Relaxed structures: P42/mmc PtS(101) on P212121 ZnO2H2(001)

2 cells of PtS(101) on 2 of ZnO2H2(001), with [10-1] along [110]; the film is strained by +2.3% and −3.7% in the plane and +1.0% along its normal. The learned potential PET-MAD placed the film on the substrate, for up to three pairs of terminations. DFT then relaxed up to 6 Å on each side of the interface, with the rest of the substrate held and the rest of the film rigid, and the same atoms of each slab alone.

The interface (40 H, 40 O, 32 Pt, 32 S and 20 Zn atoms), relaxed in r2SCAN+rVV10:
164
Lattice="4.7653 5.0583 0 -4.7653 5.0583 0 0 0 57.6" pbc="T T F"
O -0.652 2.112 6.653
O -0.651 7.17 6.653
H 0.257 2.001 6.974
H 0.257 7.06 6.974
H -1.137 3.343 7.335
H -1.137 8.401 7.335
Zn -1.639 5.851 7.459
Zn 3.127 5.851 7.459
O -1.516 4.066 7.973
O 3.249 4.066 7.973
O -3.155 6.621 8.38
O 1.611 6.621 8.38
H -3.583 5.934 8.94
H 1.182 5.934 8.94
H -0.177 4.263 8.97
H -0.177 9.321 8.97
Zn -2.74 3.237 9.263
Zn 2.025 3.237 9.263
O 0.54 4.454 9.627
O 0.54 9.512 9.627
O -1.846 3.112 11
O 2.92 3.112 11
Zn -0.343 4.324 11.363
Zn -0.343 9.382 11.363
H -1.213 1.645 11.589
H -1.213 6.704 11.589
H -2.562 3.228 11.678
H 2.203 3.228 11.678
O -0.863 0.943 12.191
O -0.863 6.001 12.191
O 0.863 3.472 12.661
O 0.863 8.53 12.661
H -2.203 5.758 13.174
H 2.562 5.757 13.174
H -3.55 4.183 13.259
H 1.215 4.183 13.259
Zn 0.344 1.797 13.49
Zn 0.344 6.856 13.49
O -2.926 5.635 13.847
O 1.839 5.635 13.847
O -0.543 1.953 15.225
O -0.543 7.011 15.225
Zn -2.039 5.79 15.583
Zn 2.727 5.79 15.583
H -1.167 3.404 15.814
H -1.167 8.463 15.814
H 0.179 1.83 15.899
H 0.179 6.888 15.899
O -1.52 4.115 16.412
O 3.245 4.115 16.412
O -3.245 6.644 16.881
O 1.52 6.644 16.881
H -0.179 4.359 17.394
H -0.179 9.417 17.394
H -3.598 5.934 17.479
H 1.167 5.934 17.479
Zn -2.727 3.261 17.71
Zn 2.039 3.261 17.71
O -4.222 4.482 18.068
O 0.543 4.482 18.068
O -1.839 3.105 19.445
O 2.926 3.106 19.445
Zn -0.344 4.326 19.803
Zn -0.344 9.385 19.803
H -1.215 1.654 20.034
H -1.215 6.712 20.034
H -2.562 3.228 20.119
H 2.203 3.228 20.119
O -0.863 0.943 20.632
O -0.863 6.001 20.632
O 0.863 3.472 21.102
O 0.863 8.53 21.102
H -3.583 4.167 21.721
H 1.178 4.16 21.73
H -2.264 5.807 21.661
H 2.502 5.783 21.748
Zn 0.281 1.819 21.936
Zn 0.298 6.879 21.949
O -2.968 5.722 22.348
O 1.795 5.694 22.429
O -0.614 2.144 23.637
O -0.601 7.338 23.626
Zn -2.074 6.119 24.035
Zn 2.681 6.018 24.15
H -1.125 3.832 24.179
H 0.105 2.097 24.304
H 0.099 7.198 24.31
H -1.038 8.867 24.422
O -1.463 4.482 24.825
O 3.417 4.475 25.081
O 1.411 6.97 25.341
O 1.516 2.026 25.351
H -3.389 6.331 25.98
H 1.091 6.398 26.053
Zn -2.435 3.46 26.15
H -0.188 2.6 26.349
Zn 2.413 3.461 26.324
O -0.942 2.438 26.937
O -3.448 4.949 26.932
H -4.409 4.809 26.959
S 1.034 4.56 28.014
S -1.391 7.101 28.067
Pt -0.413 2.967 28.841
Pt -2.845 5.485 28.868
Pt 0.783 6.754 28.877
Pt 3.137 4.197 28.989
S 2.917 6.41 29.643
S 0.529 8.904 29.674
S -0.048 3.366 31.045
S -2.429 5.887 31.053
Pt 2.094 3.008 31.843
Pt -0.289 5.532 31.849
Pt -1.496 1.759 31.884
Pt -3.853 4.254 31.897
S 1.844 5.17 32.669
S -0.539 7.692 32.673
S -1.159 2.115 34.15
S -3.542 4.644 34.15
Pt 0.977 1.753 34.936
Pt -1.406 4.282 34.936
Pt 2.164 5.549 34.938
Pt -0.219 8.078 34.938
S 0.727 3.919 35.727
S -1.656 6.449 35.727
S 2.444 5.939 37.204
S 0.061 8.469 37.204
Pt -0.186 0.519 37.99
Pt -2.568 3.048 37.99
Pt 1.002 4.315 37.992
Pt -1.381 6.844 37.992
S -0.435 2.686 38.781
S -2.818 5.215 38.781
S 1.282 4.706 40.259
S -1.101 7.235 40.259
Pt -0.16 3.081 41.047
Pt 3.418 4.344 41.045
Pt -2.543 5.611 41.047
Pt 1.035 6.873 41.045
S 3.168 6.51 41.835
S 0.785 9.04 41.835
S 0.12 3.472 43.313
S -2.263 6.001 43.313
Pt -1.322 1.848 44.101
Pt 2.256 3.11 44.099
Pt -3.705 4.377 44.101
Pt -0.127 5.639 44.099
S 2.006 5.277 44.89
S -0.377 7.806 44.89
S -1.009 2.231 46.359
S -3.392 4.76 46.359
Pt 2.329 5.662 47.148
Pt -0.054 8.191 47.148
Pt 1.126 1.863 47.157
Pt -1.256 4.393 47.157
S 0.889 4.036 47.907
S -1.494 6.565 47.907
S 2.652 6.057 49.417
S 0.27 8.586 49.417
Pt 0.054 0.666 50.126
Pt -2.329 3.196 50.126
Pt 1.191 4.376 50.105
Pt -1.192 6.905 50.105
S -0.202 2.815 50.951
S -2.585 5.345 50.951

The strained slab of P42/mmc PtS(101) alone (32 Pt and 32 S atoms), relaxed in r2SCAN+rVV10:
64
Lattice="4.7653 5.0583 0 -4.7653 5.0583 0 0 0 36" pbc="T T F"
S 0.991 5.111 6.582
S -1.391 7.64 6.582
Pt -0.389 3.555 7.408
Pt 3.11 4.724 7.427
Pt -2.772 6.084 7.408
Pt 0.727 7.254 7.427
S 2.904 6.93 8.103
S 0.521 9.459 8.103
S -0.087 3.882 9.584
S -2.47 6.411 9.584
Pt 2.071 3.54 10.292
Pt -0.311 6.069 10.292
Pt -1.516 2.268 10.357
Pt -3.899 4.797 10.357
S 1.819 5.697 11.138
S -0.563 8.226 11.138
S -1.2 2.628 12.628
S -3.583 5.157 12.628
Pt 0.935 2.267 13.414
Pt -1.447 4.796 13.414
Pt 2.123 6.062 13.416
Pt -0.26 8.591 13.416
S 0.686 4.433 14.205
S -1.697 6.962 14.205
S 2.403 6.453 15.682
S 0.02 8.982 15.682
Pt -0.227 1.033 16.468
Pt -2.61 3.562 16.468
Pt 0.961 4.829 16.47
Pt -1.422 7.358 16.47
S -0.477 3.199 17.259
S -2.859 5.729 17.259
S 1.24 5.219 18.737
S -1.142 7.749 18.737
Pt -0.202 3.595 19.525
Pt 3.376 4.858 19.523
Pt -2.584 6.124 19.525
Pt 0.994 7.387 19.523
S -1.639 1.966 20.314
S -4.021 4.495 20.314
S 0.078 3.986 21.791
S -2.304 6.515 21.791
Pt -1.364 2.361 22.579
Pt 2.214 3.624 22.577
Pt -3.747 4.891 22.579
Pt -0.169 6.153 22.577
S 1.964 5.79 23.368
S -0.418 8.32 23.368
S -1.051 2.745 24.837
S -3.433 5.274 24.837
Pt 1.085 2.377 25.635
Pt -1.298 4.906 25.635
Pt 2.287 6.175 25.626
Pt -0.095 8.704 25.626
S 0.847 4.55 26.385
S -1.535 7.079 26.385
S 2.611 6.571 27.895
S 0.228 9.1 27.895
Pt 0.013 1.18 28.604
Pt -2.37 3.709 28.604
Pt 1.15 4.889 28.583
Pt -1.233 7.418 28.583
S -0.244 3.329 29.43
S -2.626 5.858 29.43
